Relaxed point defects in MgSnLi2Se4 (P2/m)

Each is one defect in a periodic cell, named by the atoms that it adds and removes. Nearby atoms may have rearranged, and its site needn't be the most stable one. Unless it was free, the lattice is the bulk crystal's, which may come from another functional.

One Se vacancy (Li12Mg6Se23Sn6, charge +2), relaxed in r2SCAN+rVV10:
47
Lattice="6.6713 -7.7394 0.0054 -2.2008 -7.7394 6.4014 -4.4705 -7.7394 -6.4068" pbc="T T T"
Se -0.053 -11.606 -4.811
Se -3.293 -9.615 -4.831
Li 1.088 -9.667 -3.256
Li -2.285 -7.831 -3.337
Li 1.071 -17.409 -3.175
Li -2.218 -15.518 -3.179
Li 1.081 -13.549 -3.231
Li -2.231 -11.6 -3.204
Se -4.437 -15.494 -1.594
Se 2.34 -15.388 -1.597
Se -1.169 -13.51 -1.553
Se 2.341 -11.707 -1.576
Se -4.436 -11.592 -1.628
Se 2.198 -7.792 -1.603
Se -1.143 -17.43 -1.522
Se -1.133 -9.552 -1.511
Se -1.14 -2.055 -1.536
Mg 0.007 -19.351 0.007
Sn -3.317 -17.402 -0.001
Mg -6.654 -15.465 0.009
Mg -0.041 -15.464 -0.046
Sn -3.334 -13.528 -0.023
Mg -0.026 -11.59 -0.025
Sn -3.339 -9.684 -0.028
Sn 3.363 -9.685 -0.009
Sn 3.34 -5.821 -0.021
Mg 0.126 -3.692 0.117
Sn 3.079 -13.552 0.207
Mg 0.142 -7.968 0.157
Se 1.069 -5.823 1.35
Se 1.153 -17.339 1.475
Se 4.495 -11.706 1.508
Se -2.199 -7.663 1.505
Se -2.233 -15.443 1.591
Se -5.451 -13.502 1.552
Se 1.001 -13.546 1.612
Se -2.226 -11.572 1.593
Se 1.235 -9.802 1.584
Se 4.438 -7.757 1.595
Li 2.139 -19.14 3.017
Li 2.229 -15.513 3.229
Li -1.021 -13.541 3.164
Li -1.076 -9.691 3.231
Li -1.079 -5.821 3.242
Li 2.268 -11.637 3.282
Se 0.002 -11.625 4.815
Se 3.314 -13.588 4.894

One Se vacancy (Li12Mg6Se23Sn6, charge -2), loosely relaxed in r2SCAN+rVV10:
47
Lattice="6.6713 -7.7394 0.0054 -2.2008 -7.7394 6.4014 -4.4705 -7.7394 -6.4068" pbc="T T T"
Mg 2.181 -15.45 -6.376
Se 0.004 -11.535 -4.782
Se -3.254 -9.628 -4.846
Se -3.3 -5.794 -4.764
Li -2.333 -7.865 -3.269
Li 1.077 -17.398 -3.207
Li -2.235 -15.477 -3.195
Li 1.07 -13.58 -3.179
Li -2.237 -11.596 -3.173
Li 1.108 -9.679 -3.181
Se 2.114 -15.551 -1.736
Se 2.165 -11.52 -1.657
Se -1.175 -13.495 -1.562
Se -4.482 -11.684 -1.569
Se 2.065 -7.799 -1.587
Se -1.167 -17.399 -1.524
Se -4.444 -15.492 -1.533
Se 5.492 -9.8 -1.511
Se -1.07 -9.505 -1.519
Sn 3.562 -13.579 -0.188
Mg 0.023 -15.448 -0.052
Mg -0.008 -19.356 0.02
Sn -3.307 -17.441 -0.029
Sn -3.351 -13.521 0.021
Mg 0.018 -11.61 -0.023
Sn 3.313 -9.714 0.011
Sn -3.361 -9.605 0
Sn 3.293 -5.823 -0.015
Mg 0.071 -7.952 0.243
Mg 0.066 -3.716 0.174
Se 1.316 -13.568 1.401
Se 1.022 -17.392 1.516
Se 0.891 -5.831 1.487
Se -2.211 -15.41 1.572
Se -2.195 -11.711 1.648
Se 4.532 -11.474 1.64
Se 1.198 -9.792 1.632
Se 4.456 -7.795 1.619
Se -2.122 -7.841 1.715
Li 2.07 -19.119 3.041
Li -0.721 -13.535 2.989
Li 2.251 -15.467 3.174
Li 2.327 -11.698 3.223
Li -1.134 -9.699 3.187
Li -1.186 -5.802 3.181
Se -0.118 -11.54 4.767
Se 3.455 -13.542 4.862

One Se vacancy (Li12Mg6Se23Sn6, charge -1, atomic moments summing to 0.6 μB), relaxed in r2SCAN+rVV10:
47
Lattice="6.6713 -7.7394 0.0054 -2.2008 -7.7394 6.4014 -4.4705 -7.7394 -6.4068" pbc="T T T"
Mg 2.184 -15.46 -6.379
Se -3.252 -9.621 -4.854
Se -0.035 -11.573 -4.795
Li -2.336 -7.852 -3.278
Li 1.07 -17.395 -3.206
Li -2.23 -15.495 -3.18
Li 1.081 -13.574 -3.155
Li -2.24 -11.595 -3.17
Li 1.103 -9.68 -3.184
Se 2.135 -15.581 -1.713
Se 2.164 -11.507 -1.662
Se -1.184 -13.507 -1.562
Se -4.458 -11.657 -1.565
Se 2.123 -7.767 -1.58
Se -1.166 -17.408 -1.508
Se -4.448 -15.487 -1.549
Se 5.494 -9.815 -1.512
Se -1.125 -9.513 -1.499
Sn 3.533 -13.566 -0.167
Mg -0.007 -19.36 0.027
Sn -3.311 -17.423 -0.016
Mg 0.024 -15.439 -0.049
Sn -3.35 -13.528 0.019
Mg 0.023 -11.616 -0.025
Sn 3.321 -9.729 0.012
Sn -3.363 -9.616 0.011
Sn 3.296 -5.821 -0.016
Mg 0.07 -7.953 0.234
Mg 0.062 -3.708 0.166
Se 1.313 -13.556 1.393
Se 0.949 -5.82 1.444
Se 1.073 -17.381 1.507
Se -2.209 -15.416 1.591
Se -5.5 -13.53 1.622
Se -2.213 -11.672 1.617
Se 1.209 -9.781 1.624
Se 4.428 -7.758 1.595
Se 4.534 -11.484 1.662
Se -2.152 -7.853 1.709
Li -0.717 -13.535 2.977
Li 2.069 -19.134 3.051
Li 2.246 -15.464 3.169
Li 2.323 -11.688 3.208
Li -1.124 -9.701 3.192
Li -1.186 -5.795 3.18
Se -0.077 -11.591 4.786
Se 3.384 -13.56 4.882

One Sn vacancy (Li12Mg6Se24Sn5, charge -4), loosely relaxed in r2SCAN+rVV10:
47
Lattice="6.6713 -7.7394 0.0054 -2.2008 -7.7394 6.4014 -4.4705 -7.7394 -6.4068" pbc="T T T"
Se -0.096 -11.548 -4.894
Se -3.342 -9.68 -4.888
Se 3.133 -13.531 -4.75
Li -2.243 -7.612 -3.35
Li 1.092 -9.703 -3.268
Li 1.102 -13.544 -3.205
Li 1.112 -17.387 -3.14
Li -2.224 -15.362 -3.054
Li -2.224 -11.739 -3.065
Se -0.927 -13.558 -1.659
Se -4.529 -11.484 -1.7
Se 2.26 -11.579 -1.572
Se 2.22 -7.723 -1.595
Se -1.154 -17.453 -1.53
Se 2.299 -15.538 -1.518
Se -1.125 -9.67 -1.527
Se 5.509 -9.656 -1.496
Se -1.138 -5.795 -1.519
Mg 0.082 -19.405 0.026
Sn -3.337 -17.226 0
Mg -6.579 -15.409 0.029
Mg -0.078 -15.424 -0.033
Sn 3.339 -13.574 0.016
Mg -0.088 -11.68 -0.043
Sn -3.33 -9.861 -0.012
Sn 3.339 -9.677 -0.002
Mg -0.013 -7.757 0.004
Sn 3.339 -5.774 -0.017
Mg 0.016 -3.852 -0.012
Se 1.159 -17.376 1.522
Se 1.154 -13.524 1.543
Se 1.166 -9.692 1.493
Se 1.143 -5.815 1.51
Se 4.456 -11.627 1.594
Se 4.415 -7.773 1.57
Se -2.208 -7.664 1.598
Se -2.138 -15.606 1.687
Se -2.141 -11.449 1.68
Li -1.248 -13.512 3.03
Li -4.443 -11.728 3.041
Li 2.249 -15.498 3.181
Li 2.227 -11.591 3.217
Li -1.1 -9.673 3.196
Li -0.949 -5.839 3.361
Se -0.054 -7.902 4.715
Se 0.011 -11.682 4.794
Se 3.32 -13.564 4.856

One interstitial Se atom (Li12Mg6Se25Sn6, charge -2), loosely relaxed in r2SCAN+rVV10:
49
Lattice="6.6713 -7.7394 0.0054 -2.2008 -7.7394 6.4014 -4.4705 -7.7394 -6.4068" pbc="T T T"
Se -0.029 -11.561 -4.978
Se -3.314 -9.703 -4.935
Li -2.589 -11.606 -3.383
Li 1.168 -17.492 -3.251
Se 1.255 -13.791 -3.258
Li 1.325 -9.501 -3.297
Li -2.098 -7.891 -3.24
Li 0.014 -11.774 -2.562
Se -4.518 -11.608 -1.713
Se -1.091 -17.469 -1.602
Se -1.099 -13.671 -1.561
Se 2.311 -11.615 -1.559
Se -0.997 -9.806 -1.58
Se 2.204 -7.717 -1.641
Se -1.102 -5.914 -1.581
Se 2.355 -15.689 -1.537
Mg 0.052 -19.391 -0.057
Sn -3.313 -17.426 -0.106
Sn -3.31 -13.615 -0.054
Sn 3.348 -5.861 -0.052
Mg 0.026 -3.933 -0.072
Mg 0.054 -15.622 0.013
Sn 3.446 -13.662 0.012
Sn -3.267 -9.806 0.025
Sn 3.372 -9.749 -0.016
Mg 0.061 -7.842 -0.015
Mg 0.062 -11.634 0.225
Se -5.486 -13.634 1.515
Se 1.213 -13.648 1.501
Se 4.451 -7.907 1.525
Se 1.187 -5.868 1.503
Se 1.153 -17.528 1.558
Se -2.126 -15.622 1.607
Se 4.536 -11.763 1.591
Se 1.112 -9.712 1.604
Se -2.102 -7.763 1.587
Se -2.152 -11.586 1.659
Li -1.01 -13.658 3.115
Li 2.314 -15.624 3.212
Li -4.355 -11.652 3.196
Li 2.285 -11.641 3.161
Li -1.077 -9.752 3.19
Li 2.224 -7.857 3.16
Li -1.112 -5.855 3.22
Se 0.006 -7.904 4.696
Se 0.04 -11.718 4.763
Se -3.235 -9.772 4.774
Se 3.363 -13.622 4.874
Mg -2.172 -7.85 6.3

One interstitial Mg atom (Li12Mg7Se24Sn6, charge +2), relaxed in r2SCAN+rVV10:
49
Lattice="6.6713 -7.7394 0.0054 -2.2008 -7.7394 6.4014 -4.4705 -7.7394 -6.4068" pbc="T T T"
Se -3.306 -9.661 -4.958
Se 0.012 -15.467 -4.8
Se -0.015 -11.56 -4.822
Li -2.205 -11.64 -3.257
Li 1.04 -17.337 -3.231
Li 1.135 -13.504 -3.247
Li 1 -9.629 -3.166
Li -2.317 -8.411 -3.098
Se -4.462 -11.542 -1.698
Se 2.301 -15.457 -1.648
Se -1.112 -13.523 -1.58
Se 2.289 -11.653 -1.592
Se -1.19 -17.344 -1.543
Se 5.527 -9.695 -1.488
Se 2.228 -7.809 -1.538
Se -1.139 -9.755 -1.403
Se -1.034 -5.886 -1.287
Sn -3.373 -13.531 -0.342
Mg -0.058 -19.265 -0.088
Sn -3.349 -17.452 -0.055
Mg 0.004 -15.416 -0.079
Sn 3.349 -13.545 0.034
Mg 0.052 -11.644 0.023
Sn -3.383 -9.633 0.002
Sn 3.326 -5.811 0.04
Sn 3.364 -9.69 0.056
Mg 0.062 -7.848 0.147
Mg 0.045 -3.864 0.057
Se 1.077 -17.323 1.419
Se -5.561 -13.485 1.351
Se 1.177 -13.554 1.467
Se -2.251 -15.418 1.602
Se -2.265 -11.599 1.603
Se 4.471 -11.619 1.626
Se 1.201 -9.741 1.574
Se -2.258 -7.756 1.627
Se 1.193 -5.817 1.575
Mg -3.517 -13.5 2.705
Li 2.252 -7.76 3.145
Li 1.976 -18.647 3.237
Li 2.259 -15.439 3.248
Li -0.544 -13.664 3.228
Li 2.262 -11.612 3.227
Li -1.1 -9.768 3.157
Li -1.179 -5.813 3.193
Se -0.001 -7.771 4.718
Se 0.012 -11.635 4.804
Se 3.274 -13.532 4.893
Mg 4.44 -15.492 6.344

One interstitial Mg atom (Li12Mg7Se24Sn6, charge +1, atomic moments summing to 0.7 μB), relaxed in r2SCAN+rVV10:
49
Lattice="6.6713 -7.7394 0.0054 -2.2008 -7.7394 6.4014 -4.4705 -7.7394 -6.4068" pbc="T T T"
Se -3.324 -9.669 -4.944
Se -0.01 -15.48 -4.803
Se -0.04 -11.56 -4.83
Li -2.211 -11.632 -3.263
Li 1.041 -17.336 -3.235
Li 1.149 -13.515 -3.24
Li 1.017 -9.669 -3.145
Li -2.318 -8.375 -3.091
Se -4.504 -11.493 -1.725
Se 2.29 -15.49 -1.61
Se -1.017 -13.529 -1.638
Se 2.27 -11.623 -1.568
Se -1.177 -17.363 -1.532
Se 5.527 -9.666 -1.476
Se 2.233 -7.786 -1.548
Se -1.14 -9.756 -1.412
Se -1.064 -5.861 -1.403
Sn -3.347 -13.519 -0.458
Mg -0.008 -15.426 -0.054
Mg -0.042 -19.293 -0.045
Sn -3.341 -17.413 -0.024
Sn 3.345 -13.556 0.001
Mg 0.027 -11.648 0.036
Sn -3.363 -9.67 0.032
Sn 3.33 -5.801 0.037
Mg 0.038 -3.867 0.021
Sn 3.356 -9.678 0.058
Mg 0.049 -7.82 0.097
Se 0.965 -21.229 1.498
Se 1.101 -17.334 1.456
Se 1.181 -13.548 1.48
Se 4.471 -11.636 1.6
Se 1.187 -9.725 1.561
Se -2.241 -7.72 1.596
Se 1.169 -5.817 1.553
Se -2.18 -15.553 1.705
Se -2.194 -11.514 1.692
Mg -3.485 -13.531 2.52
Li 2.251 -7.77 3.148
Li 2.266 -15.441 3.239
Li -0.582 -13.647 3.22
Li 2.259 -11.608 3.223
Li -1.1 -9.728 3.194
Li -1.182 -5.804 3.206
Li 2.007 -18.716 3.266
Se -0.042 -7.817 4.699
Se 0.029 -11.631 4.817
Se 3.282 -13.532 4.888
Mg 4.452 -15.461 6.388

One interstitial Sn atom (Li12Mg6Se24Sn7, charge +4), loosely relaxed in r2SCAN+rVV10:
49
Lattice="6.6713 -7.7394 0.0054 -2.2008 -7.7394 6.4014 -4.4705 -7.7394 -6.4068" pbc="T T T"
Se -3.275 -9.623 -4.967
Se 0.007 -15.446 -4.794
Se -0.036 -11.549 -4.811
Li 1.007 -17.235 -3.279
Li 1.091 -13.451 -3.266
Li -2.234 -11.622 -3.319
Li 0.947 -9.726 -2.989
Li -2.295 -8.546 -3.036
Se -4.567 -11.404 -1.802
Se 2.33 -15.362 -1.695
Se -1.203 -17.269 -1.551
Se -1.133 -13.518 -1.596
Se 2.316 -11.674 -1.596
Se 5.536 -9.711 -1.524
Se 2.247 -7.842 -1.498
Se -1.194 -9.823 -1.286
Se -0.953 -5.889 -1.216
Sn -3.476 -13.388 -0.627
Mg -0.125 -19.15 -0.105
Sn -3.357 -17.456 -0.093
Mg 0.006 -15.378 -0.095
Mg 0.122 -11.693 0.037
Sn -3.482 -9.513 -0.038
Mg 0.101 -3.776 0.04
Sn 3.328 -13.516 0.078
Sn 3.385 -9.684 0.07
Sn 3.311 -5.807 0.067
Mg 0.095 -7.963 0.209
Se -5.527 -13.492 1.281
Se 1.05 -17.307 1.413
Se 1.18 -13.584 1.489
Se 1.121 -5.818 1.524
Se -2.269 -11.632 1.559
Se 4.519 -11.613 1.591
Se 1.236 -9.811 1.615
Se -2.263 -7.748 1.606
Se -2.127 -15.613 1.8
Sn -3.425 -13.606 2.688
Li 2.223 -7.783 3.103
Li 1.952 -18.627 3.232
Li 2.311 -11.612 3.248
Li -1.111 -9.81 3.159
Li -1.298 -5.816 3.2
Li 2.293 -15.446 3.285
Li -0.431 -13.723 3.295
Se -0.021 -7.759 4.68
Se 0.054 -11.63 4.787
Se 3.329 -13.508 4.994
Mg 4.413 -15.564 6.313

One interstitial Sn atom (Li12Mg6Se24Sn7, charge +2), loosely relaxed in r2SCAN+rVV10:
49
Lattice="6.6713 -7.7394 0.0054 -2.2008 -7.7394 6.4014 -4.4705 -7.7394 -6.4068" pbc="T T T"
Se -3.456 -9.713 -4.974
Se -0.107 -11.574 -4.877
Li 1.332 -9.969 -3.378
Sn -2.594 -7.711 -3.415
Li 0.925 -17.435 -3.24
Li 0.898 -13.485 -3.205
Li -2.272 -11.673 -3.237
Li -0.122 -7.774 -2.448
Se -4.496 -11.614 -1.671
Se -1.253 -17.368 -1.616
Se 2.067 -15.477 -1.643
Se 2.181 -11.646 -1.592
Se 5.416 -9.688 -1.583
Se 2.137 -7.769 -1.597
Se -1.209 -13.539 -1.544
Se -1.141 -9.763 -1.507
Se -1.176 -5.768 -1.525
Mg -0.132 -19.263 -0.194
Sn -3.401 -17.434 -0.099
Mg -0.091 -15.472 -0.071
Sn -3.407 -13.492 -0.093
Mg -0.091 -3.885 -0.064
Sn 3.286 -13.533 0.013
Mg -0.028 -11.67 0.032
Sn -3.39 -9.697 -0.048
Sn 3.266 -9.688 0.007
Sn 3.269 -5.815 -0.029
Mg 0.004 -7.783 0.278
Se 0.977 -21.2 1.425
Se 1.064 -17.409 1.393
Se -2.205 -15.459 1.499
Se 1.104 -13.601 1.483
Se 4.398 -7.734 1.542
Se 1.102 -5.776 1.533
Se -2.335 -11.591 1.562
Se 4.403 -11.638 1.563
Se 1.105 -9.746 1.574
Se -2.322 -7.753 1.554
Li -0.928 -13.268 2.998
Li 2.156 -19.232 3.165
Li 2.141 -15.505 3.177
Li 2.177 -11.635 3.176
Li -1.177 -9.677 3.208
Li 2.167 -7.707 3.173
Li -1.198 -5.817 3.179
Se 3.215 -13.517 4.793
Se -0.069 -11.611 4.795
Se -0.053 -7.735 4.81
Mg 4.313 -15.467 6.243

One interstitial Sn atom (Li12Mg6Se24Sn7, charge +3, atomic moments summing to 0.6 μB), loosely relaxed in r2SCAN+rVV10:
49
Lattice="6.6713 -7.7394 0.0054 -2.2008 -7.7394 6.4014 -4.4705 -7.7394 -6.4068" pbc="T T T"
Se -0.12 -11.552 -4.875
Se -3.445 -9.669 -4.933
Li 1.351 -10.01 -3.37
Sn -2.559 -7.719 -3.379
Li 0.907 -17.434 -3.24
Li 0.881 -13.482 -3.218
Li -2.287 -11.689 -3.236
Li -0.01 -7.775 -2.449
Se -4.514 -11.592 -1.653
Se -1.251 -17.341 -1.627
Se 2.095 -15.477 -1.645
Se -1.215 -13.533 -1.55
Se 2.185 -11.673 -1.597
Se -1.195 -9.7 -1.593
Se 5.433 -9.711 -1.551
Se 2.202 -7.768 -1.606
Se -1.206 -5.836 -1.591
Mg -0.153 -19.23 -0.179
Sn -3.405 -17.435 -0.114
Mg -0.112 -15.473 -0.059
Sn -3.418 -13.491 -0.108
Mg -0.098 -3.904 -0.077
Sn 3.272 -13.53 0.034
Mg -0.015 -11.694 0.012
Sn -3.4 -9.693 -0.025
Sn 3.262 -9.7 0.006
Sn 3.277 -5.804 -0.015
Mg 0.007 -7.771 0.261
Se 1.063 -17.411 1.403
Se 1.014 -21.24 1.483
Se -2.277 -15.45 1.519
Se 1.092 -13.628 1.487
Se -2.32 -11.595 1.537
Se 1.084 -9.755 1.526
Se 1.09 -5.752 1.499
Se 4.41 -11.646 1.559
Se -2.313 -7.755 1.551
Se 4.373 -7.735 1.561
Li -0.917 -13.247 3
Li 2.161 -19.241 3.156
Li 2.167 -15.503 3.181
Li 2.175 -11.635 3.176
Li -1.181 -9.684 3.207
Li 2.152 -7.708 3.162
Li -1.189 -5.803 3.178
Se 3.238 -13.507 4.834
Se -0.076 -11.603 4.799
Se -0.07 -7.726 4.805
Mg 4.31 -15.466 6.277

One interstitial Sn atom (Li12Mg6Se24Sn7, charge +1, atomic moments summing to 0.7 μB), loosely relaxed in r2SCAN+rVV10:
49
Lattice="6.6713 -7.7394 0.0054 -2.2008 -7.7394 6.4014 -4.4705 -7.7394 -6.4068" pbc="T T T"
Se -3.497 -9.711 -4.968
Se -0.101 -11.607 -4.859
Li 1.307 -9.98 -3.379
Sn -2.587 -7.717 -3.389
Li 0.93 -17.44 -3.26
Li 0.91 -13.475 -3.21
Li -2.271 -11.674 -3.233
Li -0.086 -7.789 -2.458
Se 1.995 -15.522 -1.671
Se -1.212 -17.35 -1.622
Se -1.212 -13.539 -1.552
Se -4.499 -11.616 -1.648
Se 2.163 -11.613 -1.621
Se 5.424 -9.685 -1.592
Se 2.16 -7.777 -1.581
Se -1.076 -5.779 -1.561
Se -1.136 -9.765 -1.52
Mg -0.147 -19.255 -0.177
Sn -3.388 -17.437 -0.095
Mg -0.098 -15.466 -0.052
Sn -3.392 -13.512 -0.085
Mg -0.096 -3.892 -0.064
Sn 3.292 -13.551 0.018
Mg -0.022 -11.675 0.031
Sn 3.282 -9.72 0
Sn -3.386 -9.65 -0.042
Sn 3.263 -5.79 -0.02
Mg -0.015 -7.762 0.269
Se 0.994 -21.196 1.428
Se 1.064 -17.411 1.402
Se -2.192 -15.454 1.507
Se 1.039 -13.608 1.507
Se -2.349 -11.574 1.529
Se 4.385 -7.716 1.515
Se 1.098 -5.771 1.548
Se 4.433 -11.613 1.571
Se 1.113 -9.733 1.568
Se -2.291 -7.806 1.603
Li -0.993 -13.265 3.016
Li 2.16 -19.248 3.17
Li 2.141 -15.493 3.164
Li 2.175 -11.633 3.167
Li -1.178 -9.673 3.197
Li 2.178 -7.713 3.173
Li -1.204 -5.826 3.173
Se 3.215 -13.51 4.792
Se -0.091 -11.611 4.796
Se -0.067 -7.706 4.791
Mg 4.317 -15.465 6.246

Se in place of one Li atom (Li11Mg6Se25Sn6, charge +1), loosely relaxed in r2SCAN+rVV10:
48
Lattice="6.6713 -7.7394 0.0054 -2.2008 -7.7394 6.4014 -4.4705 -7.7394 -6.4068" pbc="T T T"
Mg -4.454 -7.736 -6.389
Se -3.221 -9.718 -4.926
Se 0.063 -15.461 -4.653
Se 0.069 -11.764 -4.644
Se 0.992 -13.623 -3.402
Li 1.116 -17.46 -3.207
Li -2.275 -11.591 -3.181
Li 1.054 -9.667 -3.229
Li -2.165 -7.785 -3.185
Se 2.178 -11.645 -1.667
Se -4.518 -11.512 -1.674
Se 2.226 -15.531 -1.577
Se 2.232 -7.731 -1.624
Se -1.226 -17.476 -1.456
Se -1.212 -13.574 -1.544
Se -1.165 -9.692 -1.496
Se -1.179 -5.787 -1.529
Se 5.476 -9.63 -1.43
Sn -3.468 -17.158 -0.197
Sn 3.222 -9.818 -0.155
Sn 3.253 -5.761 -0.101
Mg 0.041 -19.344 0.02
Mg -0.001 -15.511 0.041
Sn 3.322 -13.604 -0.013
Sn -3.331 -13.476 -0.012
Mg -0.01 -11.619 -0.004
Sn -3.317 -9.705 0.023
Mg -0.015 -7.727 -0.026
Mg -0.009 -3.889 0.001
Se 1.203 -17.427 1.535
Se -5.452 -13.563 1.519
Se 1.158 -13.524 1.492
Se 1.227 -9.64 1.488
Se 1.206 -5.817 1.503
Se -2.183 -15.624 1.629
Se 4.424 -11.59 1.581
Se -2.215 -7.693 1.591
Se -2.13 -11.502 1.669
Li -1.168 -13.579 3.122
Li 2.236 -15.453 3.173
Li -4.386 -11.606 3.187
Li 2.227 -11.635 3.181
Li -1.153 -9.639 3.16
Li 2.178 -7.744 3.191
Li -1.122 -5.685 3.178
Se -0.143 -7.74 4.617
Se 0.008 -11.591 4.779
Se 3.29 -13.558 4.957

Se in place of one Li atom (Li11Mg6Se25Sn6, charge +3), loosely relaxed in r2SCAN+rVV10:
48
Lattice="6.6713 -7.7394 0.0054 -2.2008 -7.7394 6.4014 -4.4705 -7.7394 -6.4068" pbc="T T T"
Se -0.049 -11.572 -4.826
Se -3.311 -9.586 -4.771
Se -3.287 -5.845 -4.768
Li 1.006 -17.436 -3.221
Li 1.009 -13.505 -3.202
Li -2.251 -11.723 -3.212
Li 1.193 -9.729 -3.192
Se -2.242 -7.783 -3.215
Se 2.256 -15.509 -1.689
Se -1.19 -9.647 -1.662
Se -1.177 -17.327 -1.562
Se 2.247 -11.661 -1.569
Se -4.46 -11.644 -1.572
Se 2.259 -7.76 -1.61
Se -1.156 -5.897 -1.619
Se -4.458 -15.48 -1.521
Se -1.132 -13.534 -1.453
Se -1.114 -1.985 -1.461
Mg -0.093 -19.243 -0.105
Sn -3.327 -17.456 -0.055
Mg -0.002 -15.499 0.002
Sn -3.334 -13.518 -0.018
Sn 3.349 -13.532 0.044
Sn -3.336 -9.72 0.023
Sn 3.332 -9.666 0.009
Mg 0.058 -7.772 -0.008
Mg 6.609 -7.714 0.013
Sn 3.345 -5.826 0.011
Mg -0.021 -3.926 -0.03
Mg 0.103 -11.762 0.126
Se 1.131 -17.453 1.468
Se 1.122 -9.717 1.471
Se -2.206 -7.764 1.516
Se 1.124 -5.774 1.477
Se 1.195 -13.67 1.559
Se -2.203 -11.587 1.56
Se 4.47 -11.642 1.574
Se 4.411 -7.733 1.62
Se -2.266 -15.485 1.687
Li 2.256 -19.28 3.217
Li 2.296 -15.519 3.237
Li -1.016 -13.555 3.209
Li 2.241 -11.627 3.206
Li -1.087 -9.662 3.216
Li 2.189 -7.723 3.183
Li -1.126 -5.825 3.188
Se -0.006 -11.6 4.831
Se 3.342 -13.522 4.924

Se in place of one Li atom (Li11Mg6Se25Sn6, charge -1), loosely relaxed in r2SCAN+rVV10:
48
Lattice="6.6713 -7.7394 0.0054 -2.2008 -7.7394 6.4014 -4.4705 -7.7394 -6.4068" pbc="T T T"
Se -0.112 -11.453 -4.912
Se -3.389 -9.641 -4.875
Se 0.01 -15.344 -4.694
Se 1.019 -13.677 -3.352
Li 1.089 -9.653 -3.252
Li 1.093 -17.474 -3.196
Li -2.304 -11.536 -3.213
Li -2.171 -7.816 -3.212
Se 2.199 -11.684 -1.665
Se -4.523 -11.554 -1.687
Se -1.15 -17.378 -1.587
Se -1.165 -13.561 -1.577
Se 2.235 -7.74 -1.585
Se 2.303 -15.648 -1.506
Se -1.09 -9.689 -1.54
Se 5.474 -9.625 -1.457
Se -1.16 -5.779 -1.537
Sn 3.235 -9.83 -0.15
Mg 0.002 -19.287 -0.039
Sn -3.364 -17.35 -0.035
Mg -6.66 -15.457 0.009
Mg -0.01 -15.535 0.018
Sn 3.354 -13.628 -0.001
Sn -3.337 -13.546 -0.018
Mg -0.017 -11.623 -0.04
Sn -3.311 -9.753 0.019
Mg -0.015 -7.728 -0.032
Sn 3.287 -5.725 -0.029
Mg -0.002 -3.858 0.028
Se -5.519 -13.54 1.532
Se 1.158 -13.542 1.478
Se 1.21 -9.661 1.476
Se 1.129 -5.804 1.527
Se 1.148 -17.445 1.57
Se 4.412 -11.594 1.565
Se -2.173 -7.691 1.617
Se -2.149 -15.535 1.663
Se -2.114 -11.471 1.656
Li -1.131 -13.56 3.124
Li 2.233 -15.462 3.172
Li -4.405 -11.603 3.158
Li 2.238 -11.604 3.22
Li -1.117 -9.661 3.192
Li 2.17 -7.748 3.222
Li -1.114 -5.795 3.26
Se -0.079 -7.867 4.733
Se -0.044 -11.663 4.758
Se 3.312 -13.53 4.91

Se in place of one Li atom (Li11Mg6Se25Sn6, charge -3), loosely relaxed in r2SCAN+rVV10:
48
Lattice="6.6713 -7.7394 0.0054 -2.2008 -7.7394 6.4014 -4.4705 -7.7394 -6.4068" pbc="T T T"
Se -0.071 -11.531 -4.884
Se -3.371 -9.658 -4.863
Li 1.107 -17.439 -3.213
Se 1.105 -13.538 -3.205
Li -2.299 -11.559 -3.202
Li 1.095 -9.668 -3.202
Li -2.165 -7.808 -3.212
Se -4.533 -11.54 -1.69
Se -1.109 -17.399 -1.587
Se -1.129 -13.548 -1.569
Se 2.263 -11.543 -1.557
Se -1.099 -9.698 -1.556
Se 2.171 -7.655 -1.633
Se 2.269 -15.566 -1.532
Se -1.141 -5.82 -1.549
Mg 0.012 -19.314 -0.031
Sn -3.337 -17.383 -0.035
Mg -0.013 -15.523 0.022
Sn -3.333 -13.55 -0.007
Sn 3.382 -13.547 0.016
Mg -0.003 -11.565 0.029
Sn -3.323 -9.716 0.021
Sn 3.332 -9.69 -0.012
Mg 0.006 -7.767 0.001
Sn 3.294 -5.801 -0.026
Mg -0.006 -3.852 -0.013
Se -5.539 -13.551 1.55
Se 1.15 -13.543 1.489
Se 1.143 -5.799 1.54
Se 1.115 -17.437 1.572
Se 4.501 -11.699 1.626
Se 1.051 -9.664 1.589
Se 4.416 -7.819 1.559
Se -2.184 -7.674 1.591
Se -2.135 -15.557 1.676
Se -2.172 -11.496 1.651
Li -1.082 -13.558 3.149
Li 2.251 -15.529 3.222
Li -4.373 -11.552 3.207
Li 2.225 -11.562 3.177
Li -1.102 -9.674 3.192
Li 2.173 -7.795 3.183
Li -1.132 -5.798 3.249
Se -0.025 -7.864 4.74
Se -0.018 -11.672 4.791
Se -3.245 -9.692 4.804
Se 3.325 -13.553 4.904
Mg -2.193 -7.788 6.359
